Relaxed point defects in MgCu5 (F-43m)

Each is one defect in a periodic cell, named by the atoms that it adds and removes. Nearby atoms may have rearranged, and its site needn't be the most stable one. Unless it was free, the lattice is the bulk crystal's, which may come from another functional.

One interstitial H atom (Cu40HMg8), relaxed in r2SCAN with the lattice free:
49
Lattice="6.7789 0 -6.7789 -6.8176 -6.8175 -0.0386 0 6.7789 -6.7789" pbc="T T T"
Cu 1.694 1.666 -11.923
Cu 5.103 5.094 -11.879
Cu 0.822 -0.872 -11.073
Cu -0.874 0.811 -11.078
Cu 2.534 4.22 -11.056
Cu 4.248 2.553 -11.035
Cu -0.869 -0.872 -9.382
Cu 0.831 0.82 -9.372
Cu 2.534 2.533 -9.368
Cu 4.246 4.239 -9.349
Cu 1.545 4.93 -8.658
Cu 1.681 -1.713 -8.522
Cu -1.719 1.666 -8.509
Cu 5.103 1.709 -8.494
Cu 0.822 -4.263 -7.682
Cu -0.869 -2.572 -7.682
H -4.255 -0.87 -7.679
Cu 4.231 -0.856 -7.666
Cu -2.513 -0.846 -7.655
Cu 2.538 0.838 -7.666
Cu -4.231 0.872 -7.655
Cu 0.835 2.533 -7.669
Cu -0.852 4.22 -7.669
Mg -0.016 -0.013 -6.822
Mg 3.394 3.393 -6.809
Cu -0.874 -4.268 -5.998
Cu 0.831 -2.563 -5.989
Cu 2.538 -0.856 -5.972
Cu 4.235 0.841 -5.969
Cu -2.526 0.859 -5.95
Cu -0.832 2.553 -5.955
Cu 0.854 4.239 -5.958
Cu -4.231 -0.846 -5.937
Cu -1.719 -1.7 -5.144
Cu 1.709 1.709 -5.1
Cu -2.574 -4.268 -4.299
Cu -4.257 -2.572 -4.294
Cu 0.835 -0.86 -4.277
Cu -0.832 0.855 -4.256
Mg -0.04 -3.434 -3.465
Mg -6.798 -3.413 -3.443
Mg -3.398 -0.013 -3.44
Mg 3.394 0 -3.417
Cu -4.257 -4.263 -2.603
Cu -2.565 -2.563 -2.593
Cu -0.852 -0.86 -2.589
Cu 0.854 0.852 -2.57
Mg -3.398 -3.409 -0.043
Mg 0.008 0 -0.03
